Relaxed structures: P-62m CaAgP(10-10) on Pnma BaCl2(001)

4 cells of CaAgP(10-10) on 3 of BaCl2(001), with [1-213] along [100]; the film is strained by −0.9% and −4.6% in the plane and +2.4% along its normal. The learned potential PET-MAD placed the film on the substrate, for up to three pairs of terminations. DFT then relaxed up to 6 Å on each side of the interface, with the rest of the substrate held and the rest of the film rigid, and the same atoms of each slab alone.

The interface (48 Ag, 24 Ba, 48 Ca, 48 Cl and 48 P atoms), relaxed in r2SCAN+rVV10:
216
Lattice="0 7.8231 0 -14.1229 0 0 0 0 56" pbc="T T F"
Cl -10.596 7.705 6.539
Cl -5.889 7.705 6.539
Cl -1.181 7.705 6.539
Ba -12.951 5.918 7.218
Ba -8.244 5.918 7.218
Ba -3.536 5.918 7.218
Cl -12.953 2.825 7.28
Cl -8.245 2.825 7.28
Cl -3.538 2.825 7.28
Cl -10.595 4.966 8.847
Cl -5.888 4.966 8.847
Cl -1.18 4.966 8.847
Ba -10.606 1.917 9.131
Ba -5.898 1.917 9.131
Ba -1.19 1.917 9.131
Cl -12.951 7.586 9.793
Cl -8.244 7.586 9.793
Cl -3.536 7.586 9.793
Cl -12.944 3.673 11.229
Cl -8.236 3.673 11.229
Cl -3.529 3.673 11.229
Ba -10.592 5.859 11.74
Ba -5.885 5.859 11.74
Ba -1.177 5.859 11.74
Cl -10.592 1.125 12.208
Cl -5.885 1.125 12.208
Cl -1.177 1.125 12.208
Cl -12.946 6.699 13.512
Cl -8.238 6.699 13.512
Cl -3.531 6.699 13.512
Ba -12.946 1.964 13.979
Ba -8.238 1.964 13.979
Ba -3.531 1.964 13.979
Cl -10.592 4.143 14.475
Cl -5.885 4.143 14.475
Cl -1.177 4.143 14.475
Cl -10.592 0.231 15.956
Cl -5.885 0.231 15.956
Cl -1.177 0.231 15.956
Ba -12.946 5.876 16.451
Ba -8.238 5.876 16.451
Ba -3.531 5.876 16.451
Cl -12.946 2.787 16.919
Cl -8.238 2.787 16.919
Cl -3.531 2.787 16.919
Cl -10.592 5.036 18.223
Cl -5.885 5.036 18.223
Cl -1.177 5.036 18.223
Ba -10.592 1.947 18.691
Ba -5.885 1.947 18.691
Ba -1.177 1.947 18.691
Cl -12.912 7.648 19.137
Cl -3.464 7.525 19.239
Cl -8.279 7.62 19.159
Cl -3.614 3.332 20.392
Cl -8.036 3.663 20.668
Cl -12.892 4.184 20.7
Ba -1.038 6.214 20.922
Ba -10.306 6.105 21.087
Ba -5.594 5.518 21.209
Cl -10.73 1.209 21.713
Cl -1.03 1.263 21.719
Cl -6 0.664 21.866
Cl -3.108 5.696 22.895
Cl -10.327 4.277 23.337
Ba -12.998 3.051 23.555
Ba -8.162 2.154 23.71
Ba -3.643 0.569 23.99
Cl -6.125 4.528 24.217
Cl -9.151 7.113 24.412
Cl -13.182 0.263 24.53
Cl -1.989 2.974 24.629
P -5.734 1.106 26.32
Ca -7.791 5.446 26.339
Ca -11.315 7.216 26.329
Ca -4.215 3.603 26.411
P -12.781 4.776 26.401
P -2.26 6.928 26.5
Ca -0.661 1.425 26.568
P -9.22 3.019 26.584
Ag -1.158 4.661 26.711
Ag -4.781 6.618 26.75
Ag -8.255 0.667 26.809
Ag -11.707 2.541 26.782
Ag -3.465 0.893 28.013
Ag -6.97 2.812 28.009
Ag -10.539 4.73 28.056
Ag -14.007 6.633 28.083
P -12.74 0.954 28.523
P -2.18 3.006 28.522
P -5.714 4.957 28.47
P -9.239 6.866 28.5
Ca -13.473 3.715 29.043
Ca -6.411 7.689 29.041
Ca -9.932 1.766 29.096
Ca -2.882 5.733 29.05
Ca -1.136 0.8 30.126
Ca -4.656 2.792 30.123
Ca -8.188 4.709 30.1
Ca -11.703 6.656 30.146
P -3.934 0.073 30.625
P -7.44 2.016 30.636
P -10.987 3.956 30.639
P -0.39 5.913 30.643
Ag -12.31 1.763 31.123
Ag -1.715 3.727 31.107
Ag -5.247 5.704 31.122
Ag -8.752 7.629 31.123
P -11.005 0.045 32.676
Ca -5.99 0.512 32.677
Ag -3.058 1.507 32.676
P -0.412 2.001 32.676
Ca -9.521 2.468 32.677
Ag -6.589 3.463 32.676
P -3.943 3.956 32.676
Ca -13.052 4.424 32.677
Ag -10.119 5.419 32.676
P -7.474 5.912 32.676
Ca -2.46 6.38 32.677
Ag -13.65 7.375 32.676
Ag -12.31 1.771 34.248
Ag -1.718 3.726 34.248
Ag -5.248 5.682 34.248
Ag -8.779 7.638 34.248
P -3.928 0.046 34.742
P -7.459 2.002 34.742
P -10.989 3.958 34.742
P -0.397 5.913 34.742
Ca -1.126 0.804 35.223
Ca -4.657 2.759 35.223
Ca -8.188 4.715 35.223
Ca -11.718 6.671 35.223
Ca -9.953 1.781 36.337
Ca -13.484 3.737 36.337
Ca -2.892 5.693 36.337
Ca -6.423 7.649 36.337
P -12.753 1.023 36.819
P -2.161 2.979 36.819
P -5.692 4.935 36.819
P -9.223 6.891 36.819
Ag -3.481 0.792 37.313
Ag -7.011 2.748 37.313
Ag -10.542 4.704 37.313
Ag -14.073 6.659 37.313
Ag -8.354 0.529 38.885
P -5.709 1.023 38.885
Ca -0.694 1.49 38.885
Ag -11.885 2.485 38.885
P -9.239 2.979 38.885
Ca -4.225 3.446 38.885
Ag -1.292 4.441 38.885
P -12.77 4.934 38.885
Ca -7.756 5.402 38.885
Ag -4.823 6.397 38.885
P -2.178 6.89 38.885
Ca -11.287 7.358 38.885
Ag -3.483 0.793 40.456
Ag -7.014 2.749 40.456
Ag -10.544 4.704 40.456
Ag -14.075 6.66 40.456
P -12.755 1.024 40.951
P -2.163 2.98 40.951
P -5.693 4.936 40.951
P -9.224 6.891 40.951
Ca -9.953 1.782 41.432
Ca -13.484 3.737 41.432
Ca -2.892 5.693 41.432
Ca -6.422 7.649 41.432
Ca -1.126 0.803 42.546
Ca -4.657 2.759 42.546
Ca -8.188 4.715 42.546
Ca -11.719 6.671 42.546
P -3.927 0.045 43.028
P -7.457 2.001 43.028
P -10.988 3.957 43.028
P -0.396 5.913 43.028
Ag -12.307 1.77 43.522
Ag -1.715 3.726 43.522
Ag -5.246 5.681 43.522
Ag -8.777 7.637 43.522
P -10.987 0.057 45.022
P -0.395 2.013 45.022
P -3.925 3.969 45.022
P -7.456 5.925 45.022
Ca -5.987 0.52 45.108
Ag -3.053 1.511 45.073
Ca -9.517 2.476 45.108
Ag -6.584 3.467 45.073
Ca -13.048 4.431 45.108
Ag -10.115 5.423 45.073
Ca -2.456 6.387 45.108
Ag -13.645 7.379 45.073
Ag -12.286 1.8 46.641
Ag -1.694 3.756 46.641
Ag -5.224 5.712 46.641
Ag -8.755 7.667 46.641
P -3.929 0.031 47.165
P -7.46 1.987 47.165
P -10.991 3.942 47.165
P -0.399 5.898 47.165
Ca -1.047 0.893 47.565
Ca -4.578 2.849 47.565
Ca -8.108 4.804 47.565
Ca -11.639 6.76 47.565
Ca -9.976 1.756 48.914
Ca -13.506 3.712 48.914
Ca -2.914 5.668 48.914
Ca -6.445 7.624 48.914
P -12.665 1.117 49.15
P -2.073 3.073 49.15
P -5.604 5.029 49.15
P -9.135 6.984 49.15
Ag -3.332 1.014 49.47
Ag -6.862 2.97 49.47
Ag -10.393 4.926 49.47
Ag -13.924 6.882 49.47

The strained slab of P-62m CaAgP(10-10) alone (48 Ag, 48 Ca and 48 P atoms), relaxed in r2SCAN+rVV10:
144
Lattice="0 7.8231 0 -14.1229 0 0 0 0 36" pbc="T T F"
P -5.688 1.077 6.515
Ca -0.693 1.486 6.537
P -9.219 3.032 6.515
Ca -4.224 3.441 6.537
P -12.75 4.988 6.515
Ca -7.754 5.397 6.537
P -2.158 6.944 6.515
Ca -11.285 7.353 6.537
Ag -8.216 0.71 6.717
Ag -11.747 2.666 6.717
Ag -1.155 4.621 6.717
Ag -4.686 6.577 6.717
Ag -3.46 0.834 8.071
Ag -6.99 2.79 8.071
Ag -10.521 4.746 8.071
Ag -14.052 6.702 8.071
P -12.751 1.03 8.485
P -2.159 2.986 8.485
P -5.689 4.941 8.485
P -9.22 6.897 8.485
Ca -9.919 1.822 9.062
Ca -13.45 3.777 9.062
Ca -2.857 5.733 9.062
Ca -6.388 7.689 9.062
Ca -1.12 0.82 10.145
Ca -4.651 2.776 10.145
Ca -8.182 4.732 10.145
Ca -11.712 6.687 10.145
P -3.911 0.075 10.661
P -7.442 2.031 10.661
P -10.972 3.987 10.661
P -0.38 5.942 10.661
Ag -12.287 1.799 11.146
Ag -1.695 3.755 11.146
Ag -5.226 5.711 11.146
Ag -8.756 7.666 11.146
P -10.989 0.07 12.694
Ca -5.975 0.538 12.695
Ag -3.042 1.532 12.694
P -0.397 2.026 12.694
Ca -9.505 2.494 12.695
Ag -6.573 3.488 12.694
P -3.927 3.982 12.694
Ca -13.036 4.449 12.695
Ag -10.104 5.444 12.694
P -7.458 5.937 12.694
Ca -2.444 6.405 12.695
Ag -13.634 7.4 12.694
Ag -12.294 1.796 14.266
Ag -1.702 3.752 14.266
Ag -5.233 5.707 14.266
Ag -8.763 7.663 14.266
P -3.912 0.071 14.76
P -7.443 2.027 14.76
P -10.974 3.983 14.76
P -0.381 5.939 14.76
Ca -1.111 0.829 15.241
Ca -4.641 2.785 15.241
Ca -8.172 4.74 15.241
Ca -11.703 6.696 15.241
Ca -9.938 1.806 16.355
Ca -13.468 3.762 16.355
Ca -2.876 5.718 16.355
Ca -6.407 7.674 16.355
P -12.738 1.048 16.837
P -2.146 3.004 16.837
P -5.676 4.96 16.837
P -9.207 6.916 16.837
Ag -3.465 0.817 17.331
Ag -6.996 2.773 17.331
Ag -10.526 4.729 17.331
Ag -14.057 6.685 17.331
Ag -8.338 0.555 18.903
P -5.693 1.048 18.903
Ca -0.679 1.516 18.904
Ag -11.869 2.51 18.903
P -9.223 3.004 18.903
Ca -4.209 3.471 18.904
Ag -1.277 4.466 18.903
P -12.754 4.959 18.903
Ca -7.74 5.427 18.904
Ag -4.807 6.422 18.903
P -2.162 6.915 18.903
Ca -11.271 7.383 18.904
Ag -3.467 0.818 20.474
Ag -6.998 2.774 20.474
Ag -10.529 4.729 20.474
Ag -14.059 6.685 20.474
P -12.739 1.049 20.969
P -2.147 3.005 20.969
P -5.678 4.961 20.969
P -9.208 6.917 20.969
Ca -9.937 1.807 21.45
Ca -13.468 3.763 21.45
Ca -2.876 5.718 21.45
Ca -6.407 7.674 21.45
Ca -1.111 0.829 22.564
Ca -4.641 2.784 22.564
Ca -8.172 4.74 22.564
Ca -11.703 6.696 22.564
P -3.911 0.07 23.046
P -7.442 2.026 23.046
P -10.972 3.982 23.046
P -0.38 5.938 23.046
Ag -12.292 1.795 23.54
Ag -1.7 3.751 23.54
Ag -5.23 5.707 23.54
Ag -8.761 7.662 23.54
P -10.971 0.082 25.04
P -0.379 2.038 25.04
P -3.909 3.994 25.04
P -7.44 5.95 25.04
Ca -5.971 0.545 25.126
Ag -3.038 1.537 25.091
Ca -9.502 2.501 25.126
Ag -6.568 3.492 25.091
Ca -13.032 4.457 25.126
Ag -10.099 5.448 25.091
Ca -2.44 6.412 25.126
Ag -13.63 7.404 25.091
Ag -12.27 1.825 26.659
Ag -1.678 3.781 26.659
Ag -5.209 5.737 26.659
Ag -8.739 7.692 26.659
P -3.914 0.056 27.183
P -7.444 2.012 27.183
P -10.975 3.967 27.183
P -0.383 5.923 27.183
Ca -1.031 0.918 27.583
Ca -4.562 2.874 27.583
Ca -8.093 4.83 27.583
Ca -11.623 6.785 27.583
Ca -9.96 1.782 28.932
Ca -13.491 3.737 28.932
Ca -2.899 5.693 28.932
Ca -6.429 7.649 28.932
P -12.65 1.142 29.168
P -2.058 3.098 29.168
P -5.588 5.054 29.168
P -9.119 7.01 29.168
Ag -3.316 1.04 29.488
Ag -6.847 2.995 29.488
Ag -10.377 4.951 29.488
Ag -13.908 6.907 29.488

The interface (48 Ag, 24 Ba, 48 Ca, 48 Cl and 48 P atoms), relaxed in r2SCAN+rVV10:
216
Lattice="0 7.8231 0 -14.1229 0 0 0 0 56" pbc="T T F"
Cl -10.596 7.705 6.732
Cl -5.889 7.705 6.732
Cl -1.181 7.705 6.732
Ba -12.951 5.918 7.411
Ba -8.244 5.918 7.411
Ba -3.536 5.918 7.411
Cl -12.953 2.825 7.472
Cl -8.245 2.825 7.472
Cl -3.538 2.825 7.472
Cl -10.595 4.966 9.04
Cl -5.888 4.966 9.04
Cl -1.18 4.966 9.04
Ba -10.606 1.917 9.324
Ba -5.898 1.917 9.324
Ba -1.19 1.917 9.324
Cl -12.951 7.586 9.986
Cl -8.244 7.586 9.986
Cl -3.536 7.586 9.986
Cl -12.944 3.673 11.421
Cl -8.236 3.673 11.421
Cl -3.529 3.673 11.421
Ba -10.592 5.859 11.933
Ba -5.885 5.859 11.933
Ba -1.177 5.859 11.933
Cl -10.592 1.125 12.401
Cl -5.885 1.125 12.401
Cl -1.177 1.125 12.401
Cl -12.946 6.699 13.704
Cl -8.238 6.699 13.704
Cl -3.531 6.699 13.704
Ba -12.946 1.964 14.172
Ba -8.238 1.964 14.172
Ba -3.531 1.964 14.172
Cl -10.592 4.143 14.667
Cl -5.885 4.143 14.667
Cl -1.177 4.143 14.667
Cl -10.592 0.231 16.149
Cl -5.885 0.231 16.149
Cl -1.177 0.231 16.149
Ba -12.946 5.876 16.644
Ba -8.238 5.876 16.644
Ba -3.531 5.876 16.644
Cl -12.946 2.787 17.112
Cl -8.238 2.787 17.112
Cl -3.531 2.787 17.112
Cl -10.592 5.036 18.416
Cl -5.885 5.036 18.416
Cl -1.177 5.036 18.416
Ba -10.592 1.947 18.883
Ba -5.885 1.947 18.883
Ba -1.177 1.947 18.883
Cl -8.274 7.574 19.318
Cl -12.945 7.609 19.419
Cl -3.526 7.57 19.407
Cl -12.964 3.734 20.721
Cl -3.599 3.52 20.83
Cl -8.171 3.746 20.868
Ba -1.121 5.938 21.343
Ba -5.825 5.718 21.415
Ba -10.569 5.919 21.381
Cl -6.14 0.892 21.805
Cl -10.392 1.074 21.807
Cl -1.234 1.132 21.818
Cl -3.444 6.359 23.17
Ba -12.836 2.043 23.303
Cl -12.967 6.743 23.26
Ba -3.79 1.514 23.558
Cl -10.553 4.075 23.691
Ba -8.215 2.112 23.754
Cl -5.747 4.018 24.095
Cl -8.342 6.738 24.091
Cl -1.457 3.08 24.767
Ag -6.482 6.758 26.06
Ag -10.488 1.026 26.172
Ag -2.965 4.778 26.212
Ag -13.261 2.527 26.42
Ca -9.658 5.522 26.395
P -5.176 0.99 26.497
P -8.783 2.884 26.696
P -12.296 4.767 26.748
P -1.734 6.858 26.656
Ca -13.133 7.345 26.746
Ca -6.028 3.612 26.832
Ca -2.387 1.662 27.042
Ca -7.791 0.688 28.096
Ca -4.213 6.625 28.129
Ca -0.659 4.611 28.157
Ca -11.198 2.674 28.325
P -7.039 5.782 28.505
P -3.545 3.822 28.587
P -10.579 7.686 28.603
P -14.118 1.82 28.717
Ag -4.874 1.663 29.057
Ag -8.309 3.634 29.089
Ag -11.845 5.551 29.135
Ag -1.277 7.466 29.133
Ca -5.595 4.295 30.634
Ca -9.1 6.229 30.609
Ca -12.637 0.335 30.658
Ag -9.686 1.339 30.713
P -7.07 1.857 30.694
Ca -2.074 2.326 30.67
Ag -13.252 3.315 30.721
Ag -2.669 5.285 30.682
P -0.015 5.749 30.741
Ag -6.189 7.238 30.651
P -3.564 7.733 30.715
P -10.566 3.823 30.795
Ag -4.849 1.62 32.251
Ag -8.379 3.575 32.251
Ag -11.91 5.531 32.251
Ag -1.318 7.487 32.251
P -14.12 1.851 32.745
P -3.528 3.807 32.745
P -7.059 5.763 32.745
P -10.589 7.718 32.745
Ca -7.788 0.653 33.227
Ca -11.319 2.608 33.227
Ca -0.727 4.564 33.227
Ca -4.257 6.52 33.227
Ca -2.492 1.63 34.341
Ca -6.023 3.586 34.341
Ca -9.553 5.542 34.341
Ca -13.084 7.498 34.341
P -5.292 0.872 34.822
P -8.823 2.828 34.822
P -12.354 4.784 34.822
P -1.762 6.74 34.822
Ag -10.142 0.641 35.317
Ag -13.673 2.597 35.317
Ag -3.081 4.553 35.317
Ag -6.612 6.508 35.317
Ag -0.893 0.378 36.888
P -12.37 0.872 36.888
Ca -7.356 1.339 36.889
Ag -4.423 2.334 36.888
P -1.778 2.828 36.888
Ca -10.887 3.295 36.889
Ag -7.954 4.29 36.888
P -5.309 4.783 36.888
Ca -0.295 5.251 36.889
Ag -11.485 6.246 36.888
P -8.839 6.739 36.888
Ca -3.825 7.207 36.889
Ag -10.145 0.642 38.46
Ag -13.675 2.598 38.46
Ag -3.083 4.553 38.46
Ag -6.614 6.509 38.46
P -5.293 0.873 38.954
P -8.824 2.829 38.954
P -12.355 4.785 38.954
P -1.763 6.74 38.954
Ca -2.492 1.631 39.435
Ca -6.023 3.586 39.435
Ca -9.553 5.542 39.435
Ca -13.084 7.498 39.435
Ca -7.788 0.652 40.549
Ca -11.319 2.608 40.549
Ca -0.727 4.564 40.549
Ca -4.257 6.52 40.549
P -14.119 1.85 41.031
P -3.527 3.806 41.031
P -7.058 5.762 41.031
P -10.588 7.718 41.031
Ag -4.846 1.619 41.525
Ag -8.377 3.575 41.525
Ag -11.908 5.53 41.525
Ag -1.315 7.486 41.525
Ca -12.652 0.362 43.097
Ag -9.719 1.356 43.097
P -7.074 1.85 43.096
Ca -2.06 2.317 43.097
Ag -13.25 3.312 43.097
P -10.605 3.805 43.096
Ca -5.591 4.273 43.097
Ag -2.658 5.268 43.097
P -0.013 5.761 43.096
Ca -9.121 6.229 43.097
Ag -6.189 7.224 43.097
P -3.543 7.717 43.096
Ag -4.849 1.62 44.668
Ag -8.379 3.575 44.668
Ag -11.91 5.531 44.668
Ag -1.318 7.487 44.668
P -14.118 1.852 45.139
P -3.526 3.808 45.139
P -7.057 5.764 45.139
P -10.588 7.719 45.139
Ca -7.8 0.638 45.639
Ca -11.33 2.594 45.639
Ca -0.738 4.55 45.639
Ca -4.269 6.506 45.639
Ca -2.468 1.652 46.719
Ca -5.999 3.608 46.719
Ca -9.53 5.564 46.719
Ca -13.06 7.519 46.719
P -5.301 0.863 47.293
P -8.832 2.819 47.293
P -12.362 4.775 47.293
P -1.77 6.73 47.293
Ag -10.136 0.655 47.736
Ag -13.667 2.611 47.736
Ag -3.075 4.567 47.736
Ag -6.606 6.523 47.736
Ag -0.785 0.509 49.1
Ag -4.316 2.464 49.1
Ag -7.847 4.42 49.1
Ag -11.377 6.376 49.1
Ca -7.379 1.31 49.238
Ca -10.909 3.266 49.238
Ca -0.317 5.221 49.238
Ca -3.848 7.177 49.238
P -12.375 0.877 49.288
P -1.783 2.833 49.288
P -5.314 4.789 49.288
P -8.844 6.745 49.288

The strained slab of P-62m CaAgP(10-10) alone (48 Ag, 48 Ca and 48 P atoms), relaxed in r2SCAN+rVV10:
144
Lattice="0 7.8231 0 -14.1229 0 0 0 0 36" pbc="T T F"
Ag -10.029 0.83 6.508
Ag -13.551 2.781 6.508
Ag -2.967 4.741 6.508
Ag -6.49 6.693 6.508
P -5.233 0.934 6.829
P -8.765 2.891 6.829
P -12.295 4.846 6.829
P -1.704 6.803 6.829
Ca -2.535 1.586 7.035
Ca -6.066 3.54 7.035
Ca -9.596 5.497 7.035
Ca -13.128 7.452 7.035
Ca -7.736 0.717 8.399
Ca -11.266 2.674 8.403
Ca -0.674 4.629 8.399
Ca -4.204 6.585 8.403
P -0.029 1.814 8.8
P -3.56 3.771 8.8
P -7.09 5.726 8.8
P -10.621 7.682 8.8
Ag -4.84 1.632 9.319
Ag -8.369 3.587 9.319
Ag -11.902 5.544 9.319
Ag -1.308 7.499 9.319
Ca -12.674 0.344 10.862
Ag -9.741 1.337 10.914
P -7.095 1.834 10.935
Ca -2.082 2.3 10.861
Ag -13.272 3.293 10.913
P -10.625 3.79 10.936
Ca -5.613 4.256 10.862
Ag -2.679 5.249 10.913
P -0.034 5.745 10.935
Ca -9.143 6.212 10.861
Ag -6.21 7.205 10.913
P -3.564 7.702 10.936
Ag -4.874 1.597 12.455
Ag -8.404 3.553 12.455
Ag -11.935 5.509 12.455
Ag -1.343 7.465 12.455
P -0.023 1.829 12.949
P -3.553 3.784 12.949
P -7.084 5.74 12.949
P -10.615 7.696 12.949
Ca -7.813 0.63 13.43
Ca -11.344 2.586 13.43
Ca -0.752 4.542 13.43
Ca -4.282 6.498 13.43
Ca -2.517 1.608 14.544
Ca -6.048 3.564 14.544
Ca -9.579 5.519 14.544
Ca -13.109 7.475 14.544
P -5.317 0.85 15.026
P -8.848 2.805 15.026
P -12.379 4.761 15.026
P -1.787 6.717 15.026
Ag -10.167 0.619 15.52
Ag -13.698 2.574 15.52
Ag -3.106 4.53 15.52
Ag -6.637 6.486 15.52
Ag -0.918 0.356 17.091
P -12.395 0.849 17.091
Ca -7.381 1.317 17.092
Ag -4.449 2.312 17.091
P -1.803 2.805 17.091
Ca -10.912 3.273 17.092
Ag -7.979 4.268 17.091
P -5.334 4.761 17.091
Ca -0.32 5.229 17.092
Ag -11.51 6.223 17.091
P -8.864 6.717 17.091
Ca -3.85 7.184 17.092
Ag -10.17 0.619 18.663
Ag -13.7 2.575 18.663
Ag -3.108 4.531 18.663
Ag -6.639 6.487 18.663
P -5.319 0.851 19.157
P -8.849 2.806 19.157
P -12.38 4.762 19.157
P -1.788 6.718 19.157
Ca -2.517 1.608 19.639
Ca -6.048 3.564 19.639
Ca -9.578 5.52 19.639
Ca -13.109 7.475 19.639
Ca -7.813 0.63 20.753
Ca -11.344 2.586 20.753
Ca -0.752 4.542 20.753
Ca -4.282 6.497 20.753
P -0.021 1.828 21.234
P -3.552 3.783 21.234
P -7.083 5.739 21.234
P -10.613 7.695 21.234
Ag -4.871 1.597 21.729
Ag -8.402 3.552 21.729
Ag -11.933 5.508 21.729
Ag -1.341 7.464 21.729
Ca -12.677 0.339 23.301
Ag -9.745 1.334 23.3
P -7.099 1.827 23.3
Ca -2.085 2.295 23.301
Ag -13.275 3.29 23.3
P -10.63 3.783 23.3
Ca -5.616 4.251 23.301
Ag -2.683 5.245 23.3
P -0.038 5.739 23.3
Ca -9.146 6.206 23.301
Ag -6.214 7.201 23.3
P -3.568 7.694 23.3
Ag -4.874 1.597 24.872
Ag -8.404 3.553 24.872
Ag -11.935 5.509 24.872
Ag -1.343 7.465 24.872
P -0.021 1.83 25.343
P -3.551 3.785 25.343
P -7.082 5.741 25.343
P -10.613 7.697 25.343
Ca -7.825 0.616 25.842
Ca -11.355 2.572 25.842
Ca -0.763 4.527 25.842
Ca -4.294 6.483 25.842
Ca -2.493 1.629 26.923
Ca -6.024 3.585 26.923
Ca -9.555 5.541 26.923
Ca -13.085 7.497 26.923
P -5.326 0.841 27.497
P -8.857 2.796 27.497
P -12.387 4.752 27.497
P -1.795 6.708 27.497
Ag -10.161 0.633 27.939
Ag -13.692 2.588 27.939
Ag -3.1 4.544 27.939
Ag -6.631 6.5 27.939
Ag -0.81 0.486 29.304
Ag -4.341 2.442 29.304
Ag -7.872 4.398 29.304
Ag -11.402 6.353 29.304
Ca -7.404 1.288 29.442
Ca -10.934 3.243 29.442
Ca -0.342 5.199 29.442
Ca -3.873 7.155 29.442
P -12.4 0.855 29.491
P -1.808 2.811 29.491
P -5.339 4.766 29.491
P -8.869 6.722 29.491
